Relaxed structures from a DFT study of Br in place of one Ti atom 4.7 Å below the Si-terminated C54-TiSi2(111) surface; axes a < b < c

They can include metastable forms, forms that only their symmetry keeps from distorting, and reference structures, such as a clean host or a free molecule. Many lattices were held, and may come from another functional. Learned potentials proposed many of the starting structures, and made any amorphous part.

A slab (1 Br, 36 Si and 17 Ti atoms), relaxed in rev-vdW-DF2 with the first 15 atoms held:
54
Lattice="7.6399 0 0 -3.5942 8.9087 0 0 0 24.4" pbc="T T F"
Si 1.923 2.756 5.5
Si -1.822 5.725 5.5
Si 2.073 8.695 5.5
Si 4.988 2.775 6.434
Si 1.243 5.744 6.434
Si -2.502 8.714 6.434
Ti 3.425 0.784 6.756
Ti -0.319 3.754 6.756
Ti 3.576 6.724 6.756
Ti 6.49 0.804 7.689
Ti 2.746 3.773 7.689
Ti -0.999 6.743 7.689
Si 1.183 1.783 8.011
Si 5.079 4.752 8.011
Si 1.334 7.722 8.011
Si 4.263 1.831 8.923
Si 0.519 4.8 8.922
Si 4.407 7.778 8.927
Si -1.101 2.859 9.203
Si 2.794 5.836 9.212
Si -0.946 8.805 9.211
Si 1.948 2.838 10.137
Si -1.795 5.823 10.134
Si 2.109 8.787 10.145
Ti 0.396 0.863 10.52
Ti 4.273 3.848 10.483
Ti 0.539 6.806 10.506
Ti 3.434 0.893 11.438
Ti -0.311 3.872 11.405
Ti 3.591 6.86 11.434
Si 5.781 1.822 11.682
Si 2.031 4.81 11.688
Si -1.721 7.783 11.691
Si 1.248 1.931 12.727
Si 5.134 4.892 12.69
Si 1.407 7.876 12.708
Si 3.521 2.963 12.944
Si -0.225 5.916 12.984
Si 7.334 0.01 13.154
Si -1.116 2.997 13.636
Si 2.809 5.904 13.675
Si -0.914 8.821 13.741
Ti 4.972 0.987 14.31
Ti 1.234 3.966 14.342
Ti -2.497 6.867 14.368
Ti 4.39 3.923 15.121
Ti 0.673 6.973 15.133
Si 2.624 2.037 15.333
Si -0.95 5.089 15.503
Si 3.059 8.225 15.558
Si -0.891 2.742 15.913
Si 2.909 5.85 16.01
Si -0.828 8.776 16.1
Br 7.278 0.028 17.719

A slab (1 Br, 36 Si and 17 Ti atoms), relaxed in rev-vdW-DF2 with the first 15 atoms held:
54
Lattice="7.6399 0 0 -3.5942 8.9087 0 0 0 24.4" pbc="T T F"
Si 1.923 2.756 5.5
Si -1.822 5.725 5.5
Si 2.073 8.695 5.5
Si 4.988 2.775 6.434
Si 1.243 5.744 6.434
Si -2.502 8.714 6.434
Ti 3.425 0.784 6.756
Ti -0.319 3.754 6.756
Ti 3.576 6.724 6.756
Ti 6.49 0.804 7.689
Ti 2.746 3.773 7.689
Ti -0.999 6.743 7.689
Si 1.183 1.783 8.011
Si 5.079 4.752 8.011
Si 1.334 7.722 8.011
Si 4.264 1.827 8.927
Si 0.518 4.795 8.923
Si 4.405 7.777 8.93
Si -1.099 2.856 9.211
Si 2.788 5.831 9.207
Si -0.948 8.805 9.213
Si 1.947 2.843 10.145
Si -1.794 5.819 10.135
Si 2.1 8.797 10.145
Ti 0.395 0.862 10.534
Ti 4.275 3.848 10.482
Ti 0.538 6.801 10.503
Ti 3.441 0.897 11.436
Ti -0.306 3.871 11.412
Ti 3.581 6.85 11.413
Si 5.795 1.832 11.73
Si 2.035 4.811 11.703
Si -1.725 7.781 11.691
Si 1.256 1.924 12.746
Si 5.12 4.901 12.679
Si 1.408 7.861 12.706
Si 3.525 2.965 12.943
Si -0.235 5.917 12.98
Si 3.717 8.889 13.065
Si -1.08 3.029 13.721
Si 2.819 5.952 13.715
Si -0.885 8.813 13.73
Ti 4.992 1.006 14.338
Ti 1.271 3.985 14.315
Ti -2.466 6.858 14.394
Ti 4.345 3.947 15.119
Ti 0.653 6.933 15.145
Si 2.607 2.015 15.319
Si 3.103 8.23 15.388
Si -0.921 4.917 15.513
Si 6.465 2.567 16.063
Si 2.91 5.899 16.064
Si -0.951 8.726 16.084
Br -0.288 1.936 18.086

A slab (1 Br, 36 Si and 17 Ti atoms), relaxed in rev-vdW-DF2 with the first 15 atoms held:
54
Lattice="7.6399 0 0 -3.5942 8.9087 0 0 0 24.4" pbc="T T F"
Si 1.923 2.756 5.5
Si -1.822 5.725 5.5
Si 2.073 8.695 5.5
Si 4.988 2.775 6.434
Si 1.243 5.744 6.434
Si -2.502 8.714 6.434
Ti 3.425 0.784 6.756
Ti -0.319 3.754 6.756
Ti 3.576 6.724 6.756
Ti 6.49 0.804 7.689
Ti 2.746 3.773 7.689
Ti -0.999 6.743 7.689
Si 1.183 1.783 8.011
Si 5.079 4.752 8.011
Si 1.334 7.722 8.011
Si 4.257 1.836 8.929
Si 0.509 4.798 8.933
Si 4.416 7.765 8.928
Si -1.1 2.857 9.225
Si 2.788 5.828 9.206
Si -0.946 8.793 9.21
Si 1.951 2.857 10.133
Si -1.798 5.833 10.148
Si 2.101 8.791 10.128
Ti 0.401 0.862 10.518
Ti 4.287 3.842 10.513
Ti 0.544 6.81 10.514
Ti 3.437 0.902 11.399
Ti 3.566 6.86 11.405
Ti -0.312 3.85 11.458
Si 5.786 1.821 11.686
Si 2.04 4.796 11.716
Si -1.725 7.782 11.751
Si 1.285 1.914 12.736
Si 5.175 4.869 12.715
Si 1.376 7.962 12.766
Si 3.552 2.995 12.969
Si -0.211 5.922 12.959
Si 3.722 8.893 12.969
Si 2.835 5.935 13.7
Si -0.777 8.843 13.747
Si 6.503 2.815 13.83
Ti 1.267 3.976 14.319
Ti -2.492 6.896 14.325
Ti 0.48 0.995 15.141
Ti 0.628 6.962 15.126
Ti 4.404 3.93 15.24
Si 2.745 2.021 15.368
Si -0.946 5.091 15.42
Si 2.825 8.118 15.362
Si 2.79 5.741 16.027
Si -1.139 8.561 16.093
Si -0.77 2.915 16.181
Br 3.918 2.651 17.537

A slab (1 Br, 36 Si and 17 Ti atoms), relaxed in rev-vdW-DF2 with the first 15 atoms held:
54
Lattice="7.6399 0 0 -3.5942 8.9087 0 0 0 24.4" pbc="T T F"
Si 1.923 2.756 5.5
Si -1.822 5.725 5.5
Si 2.073 8.695 5.5
Si 4.988 2.775 6.434
Si 1.243 5.744 6.434
Si -2.502 8.714 6.434
Ti 3.425 0.784 6.756
Ti -0.319 3.754 6.756
Ti 3.576 6.724 6.756
Ti 6.49 0.804 7.689
Ti 2.746 3.773 7.689
Ti -0.999 6.743 7.689
Si 1.183 1.783 8.011
Si 5.079 4.752 8.011
Si 1.334 7.722 8.011
Si 4.254 1.834 8.923
Si 0.509 4.799 8.934
Si 4.415 7.757 8.936
Si -1.101 2.864 9.22
Si 2.787 5.828 9.218
Si -0.951 8.792 9.202
Si 1.933 2.869 10.145
Si 2.102 8.778 10.143
Si -1.796 5.83 10.155
Ti 0.391 0.856 10.515
Ti 4.273 3.835 10.512
Ti 0.55 6.806 10.52
Ti 3.424 0.917 11.378
Ti 3.585 6.862 11.417
Ti -0.321 3.845 11.468
Si 5.764 1.826 11.638
Si -1.699 7.798 11.746
Si 2.051 4.818 11.756
Si 1.226 1.879 12.706
Si 5.146 4.863 12.715
Si 1.379 7.926 12.74
Si 3.502 2.948 13.028
Si -0.194 5.929 12.974
Si 3.694 8.868 13.017
Si 2.896 0.035 13.76
Si 6.427 2.723 13.783
Si 2.794 5.96 13.845
Ti 1.181 3.885 14.249
Ti -2.405 6.951 14.19
Ti 0.386 0.989 15.193
Ti 4.343 4.082 15.201
Ti 0.773 7.066 15.206
Si -0.922 5.248 15.404
Si 2.763 2.089 15.509
Si 3.546 6.842 15.934
Si -0.94 3.04 16.1
Si -1.14 8.607 16.051
Si 2.1 5.08 16.337
Br 2.29 8.88 16.727

A slab (1 Br, 36 Si and 17 Ti atoms), relaxed in rev-vdW-DF2 with the first 15 atoms held:
54
Lattice="7.6399 0 0 -3.5942 8.9087 0 0 0 24.4" pbc="T T F"
Si 1.923 2.756 5.5
Si -1.822 5.725 5.5
Si 2.073 8.695 5.5
Si 4.988 2.775 6.434
Si 1.243 5.744 6.434
Si -2.502 8.714 6.434
Ti 3.425 0.784 6.756
Ti -0.319 3.754 6.756
Ti 3.576 6.724 6.756
Ti 6.49 0.804 7.689
Ti 2.746 3.773 7.689
Ti -0.999 6.743 7.689
Si 1.183 1.783 8.011
Si 5.079 4.752 8.011
Si 1.334 7.722 8.011
Si 4.358 1.924 8.837
Si -1.161 8.86 8.824
Si 0.509 4.809 8.945
Si 4.382 7.682 9.002
Si -1.045 2.848 9.253
Si 2.793 5.774 9.263
Si 1.891 2.996 10.122
Si -1.786 5.818 10.133
Si 2.261 8.726 10.14
Ti 0.444 0.884 10.536
Ti 4.323 3.821 10.554
Ti 0.585 6.774 10.615
Br 3.024 0.237 11.085
Ti -0.294 3.853 11.468
Ti 3.606 6.77 11.48
Si 5.705 1.785 11.789
Si 2.087 4.732 11.841
Si -1.693 7.243 12.128
Si 1.216 1.969 12.799
Si 5.171 4.766 12.816
Si 1.56 7.736 12.905
Si 3.589 2.761 13.042
Si 3.766 8.839 13.023
Si -0.081 5.772 13.165
Si -0.978 2.896 13.792
Si 2.928 5.83 13.853
Si -0.815 8.879 14.004
Ti 5.133 0.926 14.494
Ti 1.355 3.877 14.527
Ti -2.389 6.839 14.519
Ti 0.553 0.955 15.206
Ti 4.445 3.93 15.209
Ti 0.705 6.913 15.3
Si 2.88 2.005 15.612
Si 3.031 7.97 15.588
Si -0.887 5.034 15.656
Si -1.018 2.696 16.153
Si 2.842 5.64 16.214
Si -0.945 8.592 16.357

A slab (1 Br, 36 Si and 17 Ti atoms), relaxed in rev-vdW-DF2 with the first 15 atoms held:
54
Lattice="7.6399 0 0 -3.5942 8.9087 0 0 0 24.4" pbc="T T F"
Si 1.923 2.756 5.5
Si -1.822 5.725 5.5
Si 2.073 8.695 5.5
Si 4.988 2.775 6.434
Si 1.243 5.744 6.434
Si -2.502 8.714 6.434
Ti 3.425 0.784 6.756
Ti -0.319 3.754 6.756
Ti 3.576 6.724 6.756
Ti 6.49 0.804 7.689
Ti 2.746 3.773 7.689
Ti -0.999 6.743 7.689
Si 1.183 1.783 8.011
Si 5.079 4.752 8.011
Si 1.334 7.722 8.011
Si 4.388 2.019 8.74
Si 0.528 4.792 8.948
Si 4.49 7.608 8.954
Si -1.154 8.888 8.982
Si -1.021 2.828 9.308
Si 2.812 5.753 9.258
Si 2.453 8.536 9.972
Si 1.929 2.937 10.162
Si -1.748 5.85 10.19
Ti 0.436 0.859 10.534
Ti 4.359 3.862 10.568
Ti 0.621 6.765 10.618
Br 3.939 0.44 10.934
Ti -0.251 3.919 11.477
Ti 3.608 6.787 11.48
Si 2.111 4.737 11.848
Si -1.743 7.722 11.907
Si 5.898 1.897 11.955
Si 1.341 1.897 12.759
Si 5.208 4.881 12.793
Si 7.287 0.009 13
Si 3.678 2.835 13.041
Si 1.579 7.665 12.984
Si -0.181 5.907 13.096
Si 2.823 0.025 13.84
Si -0.894 3.009 13.883
Si 2.989 5.835 13.868
Ti 5.169 0.97 14.513
Ti 1.414 3.906 14.486
Ti -2.347 6.888 14.491
Ti 0.577 0.989 15.186
Ti 4.484 3.96 15.229
Ti 0.733 6.893 15.282
Si 3.065 7.977 15.538
Si 2.912 2.046 15.582
Si -0.841 5.008 15.602
Si -1.026 2.668 16.222
Si 2.865 5.659 16.24
Si -0.905 8.628 16.205
